Relaxed structures: CuBi with Ni on 6 of 12 Cu sites and Zn on 1 of 12 Bi sites

The cell and atoms relaxed within their starting symmetry. The learned potential PET-MAD chose the sites of any additives.

The crystal (Bi11Cu6Ni6Zn), relaxed in r2SCAN:
24
Lattice="6.5796 -0.0289 -0.0482 2.5901 8.5503 -0.1381 1.2209 3.6697 8.8524" pbc="T T T"
Bi 3.676 5.815 -0.082
Bi 6.901 6.458 -0.12
Bi 2.294 2.009 0.021
Ni 4.882 8.135 0.878
Cu 7.182 9.089 1.369
Ni 6.894 1.504 1.869
Bi 1.569 3.868 2.667
Bi 2.863 7.673 2.775
Bi 4.929 3.21 2.921
Cu 2.591 1.233 2.957
Bi 6.092 7.187 3.205
Ni 7.412 9.372 3.912
Cu 3.204 10.352 4.271
Ni 2.937 3.027 4.768
Zn 5.488 9.424 5.527
Bi 4.247 5.122 5.694
Cu 7.798 10.972 5.77
Bi 7.479 4.402 5.902
Bi 8.769 8.323 5.956
Ni 3.574 10.503 6.726
Cu 5.804 11.582 7.193
Ni 5.479 3.982 7.863
Bi 6.812 6.223 8.586
Cu 3.8 12.122 8.712
